Relaxed structures: Fm-3m MgS(100) on R-3m RbLuS2(10-14)

11 cells of MgS(100) on 4 of RbLuS2(10-14), with [013] along [1-210]; the film is strained by −0.2% and −5.0% in the plane and +1.9% along its normal. The learned potential PET-MAD placed the film on the substrate, for up to three pairs of terminations. DFT then relaxed up to 6 Å on each side of the interface, with the rest of the substrate held and the rest of the film rigid, and the same atoms of each slab alone.

The interface (28 Lu, 77 Mg, 28 Rb and 133 S atoms), relaxed in r2SCAN+rVV10:
266
Lattice="-7.8972 0 0 -3.9486 -17.7261 0 0 0 50.4" pbc="T T F"
Rb -7.89 -10.662 6.715
Rb -3.941 -10.662 6.715
Rb -7.89 -1.799 6.715
Rb -3.941 -1.799 6.715
S -9.869 -16.83 6.773
S -5.921 -16.83 6.773
S -5.921 -7.967 6.773
S -1.972 -7.967 6.773
Lu -7.896 -15.149 7.243
Lu -3.948 -15.149 7.243
S -9.869 -13.273 7.22
S -5.92 -13.273 7.22
Lu -7.896 -6.286 7.243
Lu -3.948 -6.286 7.243
S -5.92 -4.41 7.22
S -1.972 -4.41 7.22
S -7.896 -15.069 9.814
S -3.947 -15.069 9.814
S -7.896 -6.205 9.814
S -3.947 -6.205 9.814
Rb -9.868 -17.706 9.905
Rb -5.92 -17.706 9.905
Lu -9.871 -13.195 9.918
Lu -5.923 -13.195 9.918
Rb -5.92 -8.843 9.905
Rb -1.971 -8.843 9.905
Lu -5.923 -4.332 9.918
Lu -1.974 -4.332 9.918
S -7.897 -11.393 10.135
S -3.948 -11.393 10.135
S -7.897 -2.53 10.135
S -3.948 -2.53 10.135
S -9.871 -13.291 12.632
S -5.923 -13.291 12.632
S -5.923 -4.428 12.632
S -1.974 -4.428 12.632
Rb -7.897 -15.9 12.867
Rb -3.949 -15.9 12.867
Lu -7.897 -11.468 12.867
Lu -3.949 -11.468 12.867
Rb -7.897 -7.037 12.867
Rb -3.949 -7.037 12.867
Lu -7.897 -2.605 12.867
Lu -3.949 -2.605 12.867
S -9.871 -9.645 13.103
S -5.923 -9.645 13.103
S -5.923 -0.782 13.103
S -1.974 -0.782 13.103
S -7.897 -11.532 15.564
S -3.949 -11.532 15.564
S -7.897 -2.669 15.564
S -3.949 -2.669 15.564
Rb -9.871 -14.14 15.8
Rb -5.923 -14.14 15.8
Lu -9.871 -9.709 15.8
Lu -5.923 -9.709 15.8
Rb -5.923 -5.277 15.8
Rb -1.974 -5.277 15.8
Lu -5.923 -0.846 15.8
Lu -1.974 -0.846 15.8
S -7.897 -16.749 16.035
S -3.949 -16.749 16.035
S -7.897 -7.886 16.035
S -3.949 -7.886 16.035
S -9.871 -9.773 18.497
S -5.923 -9.773 18.497
S -5.923 -0.91 18.497
S -1.974 -0.91 18.497
Lu -7.897 -16.813 18.732
Lu -3.949 -16.813 18.732
Rb -7.897 -12.381 18.732
Rb -3.949 -12.381 18.732
Lu -7.897 -7.95 18.732
Lu -3.949 -7.95 18.732
Rb -7.897 -3.518 18.732
Rb -3.949 -3.518 18.732
S -9.871 -14.99 18.968
S -5.923 -14.99 18.968
S -5.923 -6.127 18.968
S -1.974 -6.127 18.968
S -7.9 -16.873 21.444
S -3.939 -16.885 21.439
S -7.907 -8.005 21.443
S -3.945 -8.021 21.438
Lu -5.913 -6.217 21.649
Lu -1.991 -6.21 21.649
Lu -9.875 -15.058 21.653
Lu -5.907 -15.07 21.666
Rb -9.848 -10.616 21.657
Rb -5.948 -10.594 21.699
Rb -5.908 -1.731 21.737
Rb -1.992 -1.722 21.659
S -7.88 -13.253 21.848
S -3.959 -13.207 21.838
S -7.907 -4.349 21.827
S -3.955 -4.372 21.858
S -9.908 -15.053 24.323
S -5.851 -15.068 24.341
S -5.944 -6.238 24.301
S -1.961 -6.191 24.353
Lu -7.928 -4.413 24.383
Lu -7.913 -13.32 24.469
Lu -3.932 -13.186 24.46
Lu -3.967 -4.441 24.514
Rb -7.946 -17.595 24.704
S -9.868 -11.522 24.741
Rb -3.954 -8.798 24.691
Rb -3.951 -17.622 24.756
S -6.022 -11.505 24.83
Rb -7.948 -8.788 24.808
S -2.091 -2.572 24.792
S -5.996 -2.77 24.935
Mg -6.354 -11.67 27.325
Mg -2.699 -2.15 27.268
S -7.387 -14.15 27.4
S -3.739 -4.582 27.381
Mg -6.009 -3.532 27.479
S -4.056 -12.643 27.624
S -5.842 -17.405 27.678
S -5.465 -9.285 27.749
S -7.006 -6.12 27.735
S -10.561 -15.837 27.813
Mg -5.027 -15.007 27.83
S -2.287 -7.791 27.753
S -5.036 -1.194 27.827
Mg -9.625 -13.338 27.912
S -8.656 -10.903 27.925
Mg -4.645 -6.891 27.939
Mg -1.427 -5.354 27.937
S -8.349 -2.915 27.898
Mg -8.189 -16.525 28.038
Mg -3.121 -10.219 27.953
Mg -7.824 -8.511 28.142
Mg -7.439 -0.516 28.114
Mg -5.872 -17.459 30.406
Mg -10.545 -15.788 30.417
S -5.005 -14.995 30.411
Mg -4.089 -12.597 30.43
Mg -5.494 -9.368 30.425
Mg -2.293 -7.756 30.427
Mg -6.938 -6.047 30.391
S -6.016 -3.694 30.425
Mg -8.368 -2.919 30.446
Mg -5.087 -1.306 30.414
S -8.167 -16.537 30.504
Mg -7.288 -14.112 30.529
S -9.637 -13.378 30.455
S -6.371 -11.769 30.468
Mg -8.684 -10.954 30.454
S -3.165 -10.179 30.483
S -4.607 -6.9 30.459
S -1.426 -5.337 30.461
S -2.788 -2.107 30.494
S -7.817 -8.497 30.568
Mg -3.718 -4.454 30.551
S -7.454 -0.477 30.552
S -5.856 -17.399 33.113
Mg -8.189 -16.593 33.113
S -10.522 -15.787 33.113
Mg -4.958 -14.982 33.113
S -7.292 -14.176 33.113
Mg -9.625 -13.37 33.113
S -4.061 -12.564 33.113
Mg -6.394 -11.759 33.113
S -8.728 -10.953 33.113
Mg -3.164 -10.147 33.113
S -5.497 -9.341 33.113
Mg -7.83 -8.536 33.113
S -2.266 -7.73 33.113
Mg -4.599 -6.924 33.113
S -6.933 -6.119 33.113
Mg -1.369 -5.313 33.113
S -3.702 -4.507 33.113
Mg -6.035 -3.701 33.113
S -8.369 -2.896 33.113
Mg -2.805 -2.09 33.113
S -5.138 -1.284 33.113
Mg -7.471 -0.478 33.113
Mg -5.856 -17.399 35.751
S -8.189 -16.593 35.751
Mg -10.522 -15.787 35.751
S -4.958 -14.982 35.751
Mg -7.292 -14.176 35.751
S -9.625 -13.37 35.751
Mg -4.061 -12.564 35.751
S -6.394 -11.759 35.751
Mg -8.728 -10.953 35.751
S -3.164 -10.147 35.751
Mg -5.497 -9.341 35.751
S -7.83 -8.536 35.751
Mg -2.266 -7.73 35.751
S -4.599 -6.924 35.751
Mg -6.933 -6.119 35.751
S -1.369 -5.313 35.751
Mg -3.702 -4.507 35.751
S -6.035 -3.701 35.751
Mg -8.369 -2.896 35.751
S -2.805 -2.09 35.751
Mg -5.138 -1.284 35.751
S -7.471 -0.478 35.751
S -5.856 -17.399 38.389
Mg -8.189 -16.593 38.389
S -10.522 -15.787 38.389
Mg -4.958 -14.982 38.389
S -7.292 -14.176 38.389
Mg -9.625 -13.37 38.389
S -4.061 -12.564 38.389
Mg -6.394 -11.759 38.389
S -8.728 -10.953 38.389
Mg -3.164 -10.147 38.389
S -5.497 -9.341 38.389
Mg -7.83 -8.536 38.389
S -2.266 -7.73 38.389
Mg -4.599 -6.924 38.389
S -6.933 -6.119 38.389
Mg -1.369 -5.313 38.389
S -3.702 -4.507 38.389
Mg -6.035 -3.701 38.389
S -8.369 -2.896 38.389
Mg -2.805 -2.09 38.389
S -5.138 -1.284 38.389
Mg -7.471 -0.478 38.389
S -8.19 -16.596 40.993
S -4.959 -14.985 40.993
S -9.626 -13.373 40.993
S -6.395 -11.762 40.993
S -3.164 -10.15 40.993
S -7.831 -8.539 40.993
S -4.6 -6.928 40.993
S -1.37 -5.316 40.993
S -6.036 -3.705 40.993
S -2.805 -2.093 40.993
S -7.472 -0.482 40.993
Mg -5.857 -17.4 41.084
Mg -10.523 -15.789 41.084
Mg -7.293 -14.177 41.084
Mg -4.062 -12.566 41.084
Mg -8.729 -10.954 41.084
Mg -5.498 -9.343 41.084
Mg -2.267 -7.731 41.084
Mg -6.934 -6.12 41.084
Mg -3.703 -4.508 41.084
Mg -8.37 -2.897 41.084
Mg -5.139 -1.286 41.084
Mg -8.19 -16.596 43.529
Mg -4.959 -14.984 43.529
Mg -9.626 -13.373 43.529
Mg -6.395 -11.761 43.529
Mg -3.164 -10.15 43.529
Mg -7.831 -8.538 43.529
Mg -4.6 -6.927 43.529
Mg -1.37 -5.315 43.529
Mg -6.036 -3.704 43.529
Mg -2.806 -2.092 43.529
Mg -7.472 -0.481 43.529
S -5.856 -17.403 43.73
S -10.522 -15.792 43.73
S -7.292 -14.18 43.73
S -4.061 -12.569 43.73
S -8.728 -10.957 43.73
S -5.497 -9.346 43.73
S -2.266 -7.734 43.73
S -6.933 -6.123 43.73
S -3.702 -4.512 43.73
S -8.369 -2.9 43.73
S -5.138 -1.289 43.73

The strained slab of Fm-3m MgS(100) alone (77 Mg and 77 S atoms), relaxed in r2SCAN+rVV10:
154
Lattice="-7.8972 0 0 -3.9486 -17.7261 0 0 0 30.24" pbc="T T F"
S -5.854 -17.405 7.13
S -10.521 -15.794 7.129
S -7.29 -14.182 7.13
S -4.059 -12.571 7.129
S -8.726 -10.959 7.129
S -5.495 -9.348 7.129
S -2.264 -7.736 7.13
S -6.931 -6.125 7.13
S -3.7 -4.513 7.13
S -8.367 -2.902 7.129
S -5.136 -1.29 7.129
Mg -8.187 -16.599 7.332
Mg -4.957 -14.988 7.332
Mg -9.623 -13.377 7.332
Mg -6.392 -11.765 7.332
Mg -3.162 -10.153 7.332
Mg -7.828 -8.542 7.332
Mg -4.598 -6.931 7.332
Mg -1.367 -5.319 7.332
Mg -6.034 -3.708 7.332
Mg -2.803 -2.096 7.332
Mg -7.469 -0.485 7.332
Mg -5.854 -17.405 9.794
Mg -10.52 -15.793 9.794
Mg -7.29 -14.182 9.794
Mg -4.059 -12.57 9.794
Mg -8.725 -10.959 9.794
Mg -5.495 -9.347 9.794
Mg -2.264 -7.736 9.794
Mg -6.931 -6.124 9.794
Mg -3.7 -4.513 9.794
Mg -8.366 -2.901 9.794
Mg -5.136 -1.29 9.794
S -8.187 -16.599 9.863
S -4.956 -14.987 9.863
S -9.623 -13.376 9.863
S -6.392 -11.764 9.863
S -3.161 -10.153 9.863
S -7.828 -8.541 9.863
S -4.597 -6.93 9.863
S -1.367 -5.319 9.863
S -6.033 -3.707 9.863
S -2.802 -2.096 9.863
S -7.469 -0.484 9.863
S -5.853 -17.403 12.482
Mg -8.186 -16.598 12.482
S -10.519 -15.792 12.482
Mg -4.955 -14.986 12.482
S -7.289 -14.18 12.482
Mg -9.622 -13.374 12.482
S -4.058 -12.569 12.482
Mg -6.391 -11.763 12.482
S -8.725 -10.957 12.482
Mg -3.161 -10.152 12.482
S -5.494 -9.346 12.482
Mg -7.827 -8.54 12.482
S -2.263 -7.734 12.482
Mg -4.597 -6.929 12.482
S -6.93 -6.123 12.482
Mg -1.366 -5.317 12.482
S -3.699 -4.511 12.482
Mg -6.032 -3.706 12.482
S -8.366 -2.9 12.482
Mg -2.802 -2.094 12.482
S -5.135 -1.289 12.482
Mg -7.468 -0.483 12.482
Mg -5.853 -17.403 15.12
S -8.186 -16.598 15.12
Mg -10.519 -15.792 15.12
S -4.955 -14.986 15.12
Mg -7.289 -14.18 15.12
S -9.622 -13.374 15.12
Mg -4.058 -12.569 15.12
S -6.391 -11.763 15.12
Mg -8.725 -10.957 15.12
S -3.161 -10.152 15.12
Mg -5.494 -9.346 15.12
S -7.827 -8.54 15.12
Mg -2.263 -7.734 15.12
S -4.597 -6.929 15.12
Mg -6.93 -6.123 15.12
S -1.366 -5.317 15.12
Mg -3.699 -4.511 15.12
S -6.032 -3.706 15.12
Mg -8.366 -2.9 15.12
S -2.802 -2.094 15.12
Mg -5.135 -1.289 15.12
S -7.468 -0.483 15.12
S -5.853 -17.403 17.758
Mg -8.186 -16.598 17.758
S -10.519 -15.792 17.758
Mg -4.955 -14.986 17.758
S -7.289 -14.18 17.758
Mg -9.622 -13.374 17.758
S -4.058 -12.569 17.758
Mg -6.391 -11.763 17.758
S -8.725 -10.957 17.758
Mg -3.161 -10.152 17.758
S -5.494 -9.346 17.758
Mg -7.827 -8.54 17.758
S -2.263 -7.734 17.758
Mg -4.597 -6.929 17.758
S -6.93 -6.123 17.758
Mg -1.366 -5.317 17.758
S -3.699 -4.511 17.758
Mg -6.032 -3.706 17.758
S -8.366 -2.9 17.758
Mg -2.802 -2.094 17.758
S -5.135 -1.289 17.758
Mg -7.468 -0.483 17.758
S -8.187 -16.601 20.361
S -4.956 -14.989 20.361
S -9.623 -13.378 20.361
S -6.392 -11.766 20.361
S -3.162 -10.155 20.361
S -7.828 -8.543 20.361
S -4.598 -6.932 20.361
S -1.367 -5.321 20.361
S -6.033 -3.709 20.361
S -2.803 -2.098 20.361
S -7.469 -0.486 20.361
Mg -5.854 -17.405 20.452
Mg -10.52 -15.793 20.452
Mg -7.29 -14.182 20.452
Mg -4.059 -12.57 20.452
Mg -8.726 -10.959 20.452
Mg -5.495 -9.347 20.452
Mg -2.264 -7.736 20.452
Mg -6.931 -6.124 20.452
Mg -3.7 -4.513 20.452
Mg -8.367 -2.901 20.452
Mg -5.136 -1.29 20.452
Mg -8.187 -16.6 22.898
Mg -4.956 -14.988 22.898
Mg -9.623 -13.377 22.898
Mg -6.392 -11.765 22.898
Mg -3.162 -10.154 22.898
Mg -7.828 -8.543 22.898
Mg -4.598 -6.931 22.898
Mg -1.367 -5.32 22.898
Mg -6.033 -3.708 22.898
Mg -2.803 -2.097 22.898
Mg -7.469 -0.485 22.898
S -5.853 -17.408 23.099
S -10.519 -15.796 23.099
S -7.289 -14.185 23.099
S -4.058 -12.573 23.099
S -8.725 -10.962 23.099
S -5.494 -9.35 23.099
S -2.263 -7.739 23.099
S -6.93 -6.127 23.099
S -3.699 -4.516 23.099
S -8.366 -2.905 23.099
S -5.135 -1.293 23.099
